Relaxed structures from a DFT study of a neutral P atom on As's site in clean GaAs(111)A-2×2

They can include metastable forms and reference structures, such as a clean host or a free molecule. Learned potentials proposed many of the starting structures, and made any amorphous part.

A slab (As59Ga57H9P), relaxed in r2SCAN+rVV10 with the first 33 atoms held:
126
Lattice="13.834 0 0 6.917 11.9806 0 0 0 27.5" pbc="T T F"
H 11.528 0 6
H 1.153 1.997 6
H 8.07 1.997 6
H 4.611 3.994 6
H 8.07 5.99 6
H 14.987 5.99 6
H 11.528 7.987 6
H 8.07 9.984 6
H 14.987 9.984 6
As 4.611 0 7.53
As 11.528 0 7.53
As 1.153 1.997 7.53
As 8.07 1.997 7.53
As 4.611 3.994 7.53
As 11.528 3.994 7.53
As 8.07 5.99 7.53
As 14.987 5.99 7.53
As 4.611 7.987 7.53
As 11.528 7.987 7.53
As 8.07 9.984 7.53
As 14.987 9.984 7.53
Ga 0 0 8.345
Ga 6.917 0 8.345
Ga 3.458 1.997 8.345
Ga 10.375 1.997 8.345
Ga 6.917 3.994 8.345
Ga 13.834 3.994 8.345
Ga 3.459 5.99 8.345
Ga 10.376 5.99 8.345
Ga 6.917 7.987 8.345
Ga 13.834 7.987 8.345
Ga 10.376 9.984 8.345
Ga 17.293 9.984 8.345
As 0 0.001 10.774
As 6.968 0 10.792
As 3.432 2.04 10.792
As 10.35 1.953 10.792
As 6.917 3.994 10.773
As 13.884 3.994 10.792
As 17.266 5.947 10.792
As 10.351 6.035 10.792
As 6.968 7.988 10.792
As 13.834 7.988 10.774
As 10.35 9.941 10.792
As 17.268 10.027 10.792
Ga 2.327 0 11.572
Ga 5.753 1.977 11.569
Ga 12.67 2.016 11.572
Ga 9.245 3.993 11.569
Ga 5.753 6.01 11.568
Ga 12.67 5.972 11.572
Ga 16.161 7.987 11.573
Ga 5.754 9.965 11.572
Ga 12.67 10.003 11.572
Ga 9.223 -0.001 11.701
Ga 2.305 3.993 11.701
Ga 9.223 7.988 11.701
As 2.306 0 14.029
As 5.762 1.995 14.023
As 12.681 1.998 14.029
As 9.225 3.994 14.024
As 5.763 5.993 14.023
As 12.681 5.99 14.029
As 16.14 7.987 14.029
As 5.764 9.983 14.029
As 12.681 9.985 14.028
As 9.223 0 14.116
As 16.138 3.994 14.116
As 9.223 7.988 14.116
Ga 4.611 -0.001 14.865
Ga 11.542 0 14.868
Ga 1.146 1.985 14.868
Ga 8.062 2.01 14.858
Ga 4.626 3.993 14.859
Ga 11.529 3.993 14.865
Ga 8.062 5.978 14.858
Ga 14.98 6.002 14.869
Ga 4.611 7.987 14.865
Ga 11.542 7.987 14.869
Ga 8.063 9.996 14.868
Ga 14.98 9.972 14.868
As 4.612 0 17.316
As 11.528 -0.001 17.311
As 1.152 1.997 17.311
As 8.07 1.997 17.299
As 4.612 3.993 17.299
As 11.528 3.993 17.315
As 8.07 5.99 17.299
As 14.987 5.99 17.311
As 4.612 7.986 17.315
As 11.529 7.988 17.311
As 8.071 9.984 17.311
As 14.988 9.983 17.311
Ga 0 0 18.118
Ga 6.917 3.993 18.104
Ga 13.834 7.987 18.118
Ga 6.928 0.003 18.166
Ga 3.456 2.007 18.165
Ga 10.368 1.988 18.166
Ga 13.842 3.993 18.173
Ga 3.456 5.979 18.166
Ga 10.368 5.997 18.165
Ga 6.928 7.983 18.166
Ga 10.372 9.977 18.173
Ga 17.29 9.989 18.172
P 6.915 3.997 20.512
As 7.209 0.032 20.65
As 13.832 0.004 20.616
As 10.201 1.76 20.65
As 3.337 2.265 20.648
As 3.335 5.724 20.65
As 10.204 6.229 20.648
As 7.209 7.961 20.65
As 13.832 7.991 20.616
Ga 2.494 0.018 20.712
Ga 5.713 1.911 20.679
Ga 12.569 2.156 20.71
Ga 9.321 3.995 20.681
As 14.106 3.996 20.66
Ga 12.571 5.836 20.712
Ga 5.712 6.081 20.679
Ga 16.328 7.97 20.713
As 10.237 9.75 20.66
Ga 5.684 9.812 20.712
Ga 12.599 10.16 20.71
As 17.157 10.219 20.658

A slab (As59Ga57H9P), relaxed in r2SCAN+rVV10 with the first 33 atoms held:
126
Lattice="13.834 0 0 6.917 11.9806 0 0 0 27.5" pbc="T T F"
H 11.528 0 6
H 1.153 1.997 6
H 8.07 1.997 6
H 4.611 3.994 6
H 8.07 5.99 6
H 14.987 5.99 6
H 11.528 7.987 6
H 8.07 9.984 6
H 14.987 9.984 6
As 4.611 0 7.53
As 11.528 0 7.53
As 1.153 1.997 7.53
As 8.07 1.997 7.53
As 4.611 3.994 7.53
As 11.528 3.994 7.53
As 8.07 5.99 7.53
As 14.987 5.99 7.53
As 4.611 7.987 7.53
As 11.528 7.987 7.53
As 8.07 9.984 7.53
As 14.987 9.984 7.53
Ga 0 0 8.345
Ga 6.917 0 8.345
Ga 3.458 1.997 8.345
Ga 10.375 1.997 8.345
Ga 6.917 3.994 8.345
Ga 13.834 3.994 8.345
Ga 3.459 5.99 8.345
Ga 10.376 5.99 8.345
Ga 6.917 7.987 8.345
Ga 13.834 7.987 8.345
Ga 10.376 9.984 8.345
Ga 17.293 9.984 8.345
As 0 0 10.774
As 6.967 0 10.792
As 3.433 2.04 10.792
As 10.35 1.953 10.792
As 6.916 3.994 10.774
As 13.884 3.994 10.792
As 3.433 5.947 10.792
As 10.351 6.034 10.792
As 6.967 7.988 10.792
As 13.834 7.988 10.773
As 10.35 9.94 10.792
As 17.267 10.027 10.792
Ga 2.328 0 11.572
Ga 5.753 1.978 11.572
Ga 12.67 2.016 11.571
Ga 9.244 3.993 11.571
Ga 5.753 6.01 11.571
Ga 12.671 5.972 11.571
Ga 16.162 7.987 11.572
Ga 5.753 9.965 11.572
Ga 12.67 10.003 11.572
Ga 9.223 -0.001 11.7
Ga 2.306 3.993 11.701
Ga 9.223 7.987 11.701
As 2.307 0 14.028
As 5.764 1.996 14.028
As 12.68 1.998 14.026
As 9.224 3.994 14.026
As 5.763 5.992 14.027
As 12.681 5.992 14.026
As 16.141 7.987 14.029
As 5.763 9.984 14.028
As 12.68 9.985 14.028
As 9.222 -0.001 14.114
As 2.305 3.994 14.116
As 9.222 7.987 14.116
Ga 4.612 0 14.866
Ga 11.54 0.001 14.865
Ga 1.146 1.985 14.865
Ga 8.065 2.008 14.865
Ga 4.625 3.993 14.866
Ga 11.529 3.995 14.859
Ga 8.063 5.979 14.865
Ga 14.98 6.001 14.867
Ga 4.612 7.987 14.866
Ga 11.541 7.987 14.868
Ga 8.063 9.996 14.866
Ga 14.98 9.972 14.865
As 4.612 0 17.317
As 11.526 -0.001 17.306
As 1.152 1.996 17.306
As 8.071 1.993 17.306
As 4.611 3.993 17.307
As 11.529 3.993 17.307
As 8.07 5.989 17.306
As 14.988 5.989 17.31
As 4.612 7.987 17.317
As 11.527 7.987 17.31
As 8.07 9.983 17.307
As 14.986 9.982 17.306
Ga 6.918 3.99 18.109
Ga 13.834 7.986 18.113
Ga 20.748 11.979 18.109
Ga 3.453 2.004 18.168
Ga 10.372 1.989 18.167
Ga 13.841 3.992 18.167
Ga 3.456 5.981 18.17
Ga 10.372 5.995 18.166
Ga 6.927 7.985 18.169
Ga 10.37 9.977 18.17
Ga 17.286 9.99 18.17
Ga 13.845 11.978 18.171
As 13.807 0.011 20.608
P 10.272 1.825 20.555
As 6.933 3.98 20.608
As 13.831 7.991 20.613
Ga 2.465 0.009 20.71
As 7.211 0.001 20.657
Ga 5.676 1.835 20.704
As 3.316 2.248 20.654
Ga 12.547 2.16 20.671
Ga 9.424 3.961 20.674
As 14.102 3.982 20.657
As 3.321 5.743 20.656
Ga 12.593 5.839 20.705
Ga 5.688 6.138 20.709
As 10.229 6.216 20.656
As 7.205 7.993 20.655
Ga 16.321 7.99 20.711
As 10.224 9.745 20.656
Ga 19.501 9.828 20.705
Ga 12.589 10.146 20.709
As 17.143 10.239 20.655

A slab (As59Ga57H9P), relaxed in r2SCAN+rVV10 with the first 33 atoms held:
126
Lattice="13.834 0 0 6.917 11.9806 0 0 0 27.5" pbc="T T F"
H 11.528 0 6
H 1.153 1.997 6
H 8.07 1.997 6
H 4.611 3.994 6
H 8.07 5.99 6
H 14.987 5.99 6
H 11.528 7.987 6
H 8.07 9.984 6
H 14.987 9.984 6
As 4.611 0 7.53
As 11.528 0 7.53
As 1.153 1.997 7.53
As 8.07 1.997 7.53
As 4.611 3.994 7.53
As 11.528 3.994 7.53
As 8.07 5.99 7.53
As 14.987 5.99 7.53
As 4.611 7.987 7.53
As 11.528 7.987 7.53
As 8.07 9.984 7.53
As 14.987 9.984 7.53
Ga 0 0 8.345
Ga 6.917 0 8.345
Ga 3.458 1.997 8.345
Ga 10.375 1.997 8.345
Ga 6.917 3.994 8.345
Ga 13.834 3.994 8.345
Ga 3.459 5.99 8.345
Ga 10.376 5.99 8.345
Ga 6.917 7.987 8.345
Ga 13.834 7.987 8.345
Ga 10.376 9.984 8.345
Ga 17.293 9.984 8.345
As 0 0.001 10.773
As 6.967 0 10.791
As 3.438 2.04 10.794
As 10.35 1.953 10.791
As 6.917 3.994 10.773
As 13.884 3.994 10.791
As 3.433 5.947 10.791
As 10.348 6.029 10.794
As 6.967 7.988 10.791
As 13.833 7.988 10.773
As 10.35 9.94 10.791
As 17.265 10.031 10.794
Ga 2.328 0 11.569
Ga 5.76 1.978 11.578
Ga 12.67 2.016 11.57
Ga 9.241 3.987 11.578
Ga 5.753 6.01 11.569
Ga 12.67 5.971 11.569
Ga 16.162 7.988 11.569
Ga 5.753 9.965 11.569
Ga 12.67 10.003 11.57
Ga 9.22 0.005 11.707
Ga 2.306 3.993 11.698
Ga 9.223 7.986 11.698
As 2.306 0 14.024
As 5.775 1.996 14.036
As 12.678 1.998 14.024
As 9.218 3.984 14.037
As 5.764 5.99 14.023
As 12.681 5.99 14.024
As 16.141 7.986 14.024
As 5.764 9.982 14.024
As 12.681 9.987 14.024
As 9.218 0.009 14.124
As 16.138 3.994 14.112
As 9.223 7.988 14.112
Ga 4.61 0.003 14.859
Ga 8.064 2.007 14.923
Ga 14.978 1.985 14.86
Ga 4.623 3.991 14.859
Ga 11.526 3.996 14.859
Ga 8.066 5.979 14.858
Ga 14.98 6.002 14.863
Ga 4.613 7.985 14.859
Ga 11.543 7.989 14.86
Ga 8.063 9.996 14.863
Ga 14.983 9.972 14.86
Ga 18.457 11.978 14.86
As 4.626 0.009 17.307
As 11.514 0.007 17.299
P 8.069 1.998 17.294
As 14.985 1.996 17.301
As 4.626 3.984 17.297
As 11.513 3.986 17.307
As 8.071 5.973 17.297
As 14.987 5.99 17.305
As 4.613 7.984 17.31
As 11.53 7.989 17.301
As 8.07 9.984 17.305
As 14.988 10 17.299
Ga 13.824 0.002 18.106
Ga 6.958 0.055 18.129
Ga 10.307 1.989 18.129
Ga 6.948 3.94 18.072
Ga 13.837 7.997 18.107
Ga 3.454 2.004 18.158
Ga 13.833 3.989 18.162
Ga 3.462 5.973 18.162
Ga 10.372 5.998 18.159
Ga 6.93 7.975 18.162
Ga 10.38 9.983 18.162
Ga 17.289 9.99 18.158
As 7.212 0.016 20.619
As 13.829 0.003 20.605
As 10.214 1.749 20.619
As 3.315 2.247 20.645
As 6.919 3.99 20.57
As 14.112 3.992 20.648
As 3.315 5.74 20.648
As 10.231 6.24 20.645
As 7.205 7.986 20.648
As 13.834 7.993 20.606
As 10.238 9.742 20.648
As 17.151 10.229 20.645
Ga 2.481 0.003 20.7
Ga 5.675 1.844 20.69
Ga 12.577 2.151 20.679
Ga 9.399 3.995 20.691
Ga 12.591 5.839 20.699
Ga 5.676 6.142 20.684
Ga 16.319 7.985 20.701
Ga 5.676 9.827 20.699
Ga 12.599 10.15 20.679

A slab (As59Ga57H9P), relaxed in r2SCAN+rVV10 with the first 33 atoms held:
126
Lattice="13.834 0 0 6.917 11.9806 0 0 0 27.5" pbc="T T F"
H 11.528 0 6
H 1.153 1.997 6
H 8.07 1.997 6
H 4.611 3.994 6
H 8.07 5.99 6
H 14.987 5.99 6
H 11.528 7.987 6
H 8.07 9.984 6
H 14.987 9.984 6
As 4.611 0 7.53
As 11.528 0 7.53
As 1.153 1.997 7.53
As 8.07 1.997 7.53
As 4.611 3.994 7.53
As 11.528 3.994 7.53
As 8.07 5.99 7.53
As 14.987 5.99 7.53
As 4.611 7.987 7.53
As 11.528 7.987 7.53
As 8.07 9.984 7.53
As 14.987 9.984 7.53
Ga 0 0 8.345
Ga 6.917 0 8.345
Ga 3.458 1.997 8.345
Ga 10.375 1.997 8.345
Ga 6.917 3.994 8.345
Ga 13.834 3.994 8.345
Ga 3.459 5.99 8.345
Ga 10.376 5.99 8.345
Ga 6.917 7.987 8.345
Ga 13.834 7.987 8.345
Ga 10.376 9.984 8.345
Ga 17.293 9.984 8.345
As 6.967 0 10.791
As 13.832 0.004 10.776
As 3.433 2.04 10.79
As 10.35 1.953 10.792
As 6.921 3.994 10.776
As 13.884 3.994 10.792
As 3.433 5.947 10.79
As 10.35 6.034 10.791
As 6.967 7.988 10.79
As 13.832 7.984 10.776
As 10.35 9.94 10.791
As 17.267 10.027 10.79
Ga 2.327 0 11.569
Ga 5.753 1.978 11.569
Ga 12.667 2.022 11.577
Ga 9.251 3.993 11.577
Ga 5.753 6.009 11.569
Ga 12.667 5.966 11.577
Ga 16.161 7.987 11.569
Ga 5.754 9.965 11.569
Ga 12.67 10.003 11.569
Ga 9.223 0 11.699
Ga 2.306 3.993 11.699
Ga 9.223 7.987 11.699
As 2.308 -0.001 14.024
As 5.761 1.996 14.024
As 12.675 2.007 14.036
As 9.234 3.994 14.036
As 5.762 5.991 14.024
As 12.675 5.981 14.036
As 16.142 7.989 14.025
As 5.764 9.981 14.024
As 12.681 9.987 14.024
As 9.223 0.002 14.112
As 16.137 3.994 14.113
As 9.224 7.986 14.113
Ga 4.612 0 14.865
Ga 11.545 -0.001 14.859
Ga 1.145 1.982 14.859
Ga 8.061 2.011 14.859
Ga 4.622 3.993 14.861
Ga 11.528 3.993 14.919
Ga 8.061 5.977 14.858
Ga 14.979 6.005 14.859
Ga 4.612 7.987 14.864
Ga 11.545 7.988 14.859
Ga 8.064 9.994 14.861
Ga 14.981 9.974 14.861
As 4.611 0 17.317
As 11.53 0.016 17.297
As 8.083 2.005 17.297
As 14.972 2.003 17.297
As 4.609 3.993 17.302
P 11.529 3.993 17.298
As 8.083 5.981 17.297
As 14.973 5.983 17.298
As 4.612 7.987 17.316
As 11.53 7.971 17.297
As 8.071 9.981 17.302
As 14.988 9.986 17.302
Ga 0.001 -0.001 18.102
Ga 10.404 2.044 18.122
Ga 6.917 3.993 18.102
Ga 13.779 3.993 18.122
Ga 10.404 5.941 18.121
Ga 13.835 7.987 18.103
Ga 6.936 0.007 18.165
Ga 3.443 2.008 18.164
Ga 17.277 5.978 18.165
Ga 6.936 7.979 18.165
Ga 10.373 9.963 18.165
Ga 17.291 10.003 18.164
As 13.832 0.003 20.602
As 10.233 1.757 20.603
As 6.913 3.998 20.602
As 14.113 3.996 20.604
As 10.236 6.232 20.603
As 13.832 7.992 20.603
Ga 2.483 0 20.702
As 7.204 0.005 20.652
Ga 5.674 1.844 20.701
As 3.313 2.245 20.65
Ga 12.591 2.153 20.687
Ga 9.397 3.994 20.689
As 17.144 5.744 20.652
Ga 12.593 5.839 20.689
Ga 5.671 6.148 20.701
As 7.204 7.988 20.652
Ga 16.317 7.989 20.703
As 10.231 9.735 20.652
Ga 5.676 9.83 20.702
Ga 12.591 10.143 20.7
As 17.15 10.233 20.65

A slab (As59Ga57H9P), relaxed in r2SCAN+rVV10 with the first 33 atoms held:
126
Lattice="13.834 0 0 6.917 11.9806 0 0 0 27.5" pbc="T T F"
H 11.528 0 6
H 1.153 1.997 6
H 8.07 1.997 6
H 4.611 3.994 6
H 8.07 5.99 6
H 14.987 5.99 6
H 11.528 7.987 6
H 8.07 9.984 6
H 14.987 9.984 6
As 4.611 0 7.53
As 11.528 0 7.53
As 1.153 1.997 7.53
As 8.07 1.997 7.53
As 4.611 3.994 7.53
As 11.528 3.994 7.53
As 8.07 5.99 7.53
As 14.987 5.99 7.53
As 4.611 7.987 7.53
As 11.528 7.987 7.53
As 8.07 9.984 7.53
As 14.987 9.984 7.53
Ga 0 0 8.345
Ga 6.917 0 8.345
Ga 3.458 1.997 8.345
Ga 10.375 1.997 8.345
Ga 6.917 3.994 8.345
Ga 13.834 3.994 8.345
Ga 3.459 5.99 8.345
Ga 10.376 5.99 8.345
Ga 6.917 7.987 8.345
Ga 13.834 7.987 8.345
Ga 10.376 9.984 8.345
Ga 17.293 9.984 8.345
As 6.968 0.002 10.79
As 13.832 0.001 10.772
As 3.433 2.041 10.79
As 10.344 1.963 10.798
As 6.924 3.994 10.779
As 13.882 3.994 10.79
As 3.432 5.947 10.79
As 10.345 6.025 10.798
As 6.968 7.986 10.79
As 13.832 7.988 10.772
As 10.35 9.94 10.79
As 17.267 10.027 10.79
Ga 2.327 0 11.567
Ga 5.753 1.981 11.567
Ga 12.666 2.015 11.567
Ga 9.242 3.993 11.626
Ga 5.753 6.006 11.567
Ga 12.666 5.972 11.567
Ga 16.161 7.987 11.567
Ga 5.754 9.963 11.567
Ga 12.671 10.005 11.566
Ga 9.225 0.001 11.696
Ga 16.137 3.993 11.696
Ga 9.225 7.985 11.696
As 2.306 0 14.022
As 5.779 2.005 14.02
As 12.664 2.007 14.021
P 9.223 3.994 14.016
As 5.779 5.982 14.02
As 12.664 5.981 14.021
As 16.14 7.988 14.022
As 5.764 9.981 14.021
As 12.681 9.987 14.021
As 9.223 0.019 14.108
As 16.137 3.994 14.109
As 9.223 7.969 14.109
Ga 8.094 2.062 14.833
Ga 11.465 3.993 14.833
Ga 8.094 5.925 14.833
Ga 4.618 0.008 14.856
Ga 11.541 -0.001 14.855
Ga 14.97 1.988 14.856
Ga 4.624 3.993 14.855
Ga 14.97 6 14.856
Ga 4.618 7.979 14.855
Ga 11.542 7.988 14.855
Ga 8.066 9.985 14.856
Ga 14.983 9.983 14.856
As 4.61 0.002 17.305
As 11.528 0 17.297
As 8.075 2.007 17.28
As 14.984 1.996 17.295
As 4.612 3.993 17.296
As 11.514 3.993 17.289
As 8.075 5.98 17.28
As 14.985 5.991 17.296
As 4.61 7.984 17.305
As 11.528 7.986 17.297
As 8.071 9.982 17.296
As 14.988 9.985 17.296
Ga 6.929 0.007 18.142
Ga 6.919 3.993 18.1
Ga 13.833 3.993 18.141
Ga 6.929 7.979 18.142
Ga 13.833 7.989 18.101
Ga 6.916 11.979 18.1
Ga 3.452 2.006 18.157
Ga 10.369 1.99 18.157
Ga 3.452 5.979 18.158
Ga 10.369 5.996 18.157
Ga 10.372 9.975 18.158
Ga 17.29 9.991 18.157
As 7.207 0.008 20.629
As 13.833 0.003 20.599
As 10.228 1.75 20.643
As 3.315 2.246 20.643
As 6.915 3.998 20.598
As 14.115 3.997 20.627
As 17.146 5.743 20.644
As 10.231 6.239 20.642
As 7.208 7.984 20.629
As 13.833 7.992 20.6
As 10.234 9.739 20.644
As 17.154 10.23 20.643
Ga 2.484 0.002 20.696
Ga 5.676 1.845 20.691
Ga 12.588 2.153 20.69
Ga 9.399 3.994 20.696
Ga 12.591 5.839 20.692
Ga 5.673 6.148 20.691
Ga 16.318 7.987 20.697
Ga 5.68 9.828 20.69
Ga 12.594 10.145 20.688

A slab (As59Ga57H9P), relaxed in r2SCAN+rVV10 with the first 33 atoms held:
126
Lattice="13.834 0 0 6.917 11.9806 0 0 0 27.5" pbc="T T F"
H 11.528 0 6
H 1.153 1.997 6
H 8.07 1.997 6
H 4.611 3.994 6
H 8.07 5.99 6
H 14.987 5.99 6
H 11.528 7.987 6
H 8.07 9.984 6
H 14.987 9.984 6
As 4.611 0 7.53
As 11.528 0 7.53
As 1.153 1.997 7.53
As 8.07 1.997 7.53
As 4.611 3.994 7.53
As 11.528 3.994 7.53
As 8.07 5.99 7.53
As 14.987 5.99 7.53
As 4.611 7.987 7.53
As 11.528 7.987 7.53
As 8.07 9.984 7.53
As 14.987 9.984 7.53
Ga 0 0 8.345
Ga 6.917 0 8.345
Ga 3.458 1.997 8.345
Ga 10.375 1.997 8.345
Ga 6.917 3.994 8.345
Ga 13.834 3.994 8.345
Ga 3.459 5.99 8.345
Ga 10.376 5.99 8.345
Ga 6.917 7.987 8.345
Ga 13.834 7.987 8.345
Ga 10.376 9.984 8.345
Ga 17.293 9.984 8.345
As 6.977 0.001 10.797
As 13.831 0.001 10.772
As 10.345 1.945 10.797
As 3.434 2.04 10.79
As 6.918 3.992 10.772
As 13.883 3.994 10.79
As 3.433 5.948 10.79
As 10.351 6.033 10.79
As 6.967 7.988 10.79
As 13.835 7.99 10.772
As 10.35 9.941 10.79
As 17.262 10.036 10.797
Ga 2.326 0 11.567
Ga 5.754 1.974 11.567
Ga 12.666 2.017 11.567
Ga 9.247 3.991 11.567
Ga 5.754 6.008 11.566
Ga 12.671 5.973 11.567
Ga 16.164 7.989 11.567
Ga 12.671 10.007 11.567
Ga 19.584 9.964 11.567
Ga 9.223 0 11.748
Ga 2.306 3.993 11.696
Ga 9.223 7.987 11.696
As 2.304 0.001 14.021
As 5.779 1.986 14.021
As 12.664 1.989 14.021
As 9.224 3.975 14.021
As 5.765 5.989 14.02
As 12.681 5.992 14.021
As 16.141 8.006 14.021
As 12.696 9.995 14.02
As 19.581 9.992 14.021
P 9.222 0 14.097
As 2.305 3.994 14.109
As 9.222 7.988 14.109
Ga 11.477 0 14.834
Ga 8.095 1.952 14.834
Ga 15.012 10.028 14.834
Ga 4.611 0 14.855
Ga 14.97 1.983 14.855
Ga 4.631 3.986 14.855
Ga 11.529 3.994 14.855
Ga 8.066 5.969 14.855
Ga 14.983 6.012 14.855
Ga 4.612 7.986 14.854
Ga 11.548 7.995 14.855
Ga 8.053 9.998 14.855
As 4.613 0 17.306
As 11.516 0 17.28
As 8.077 1.985 17.28
As 14.985 1.998 17.295
As 4.611 3.991 17.295
As 11.528 3.992 17.306
As 8.072 5.989 17.295
As 14.989 5.991 17.295
As 4.611 7.987 17.306
As 11.528 7.989 17.295
As 8.068 9.982 17.295
As 14.993 9.995 17.28
Ga 13.825 0 18.084
Ga 6.922 3.986 18.084
Ga 13.839 7.995 18.085
Ga 6.929 0 18.158
Ga 3.453 2.002 18.156
Ga 10.37 1.986 18.158
Ga 13.843 3.995 18.157
Ga 3.456 5.982 18.157
Ga 10.373 5.998 18.156
Ga 6.926 7.985 18.157
Ga 10.37 9.977 18.157
Ga 17.287 9.993 18.157
As 7.203 0.003 20.644
As 13.827 0.004 20.584
As 10.229 1.75 20.644
As 3.314 2.244 20.641
As 6.917 3.994 20.583
As 14.12 3.998 20.643
As 17.147 5.743 20.643
As 10.233 6.239 20.641
As 7.203 7.989 20.643
As 13.834 7.995 20.584
As 10.228 9.738 20.643
As 17.149 10.232 20.642
Ga 2.479 0.001 20.691
Ga 5.674 1.843 20.693
Ga 12.589 2.156 20.692
Ga 9.4 3.994 20.694
Ga 12.594 5.841 20.691
Ga 5.674 6.146 20.69
Ga 16.318 7.988 20.695
Ga 5.675 9.83 20.694
Ga 12.589 10.143 20.692
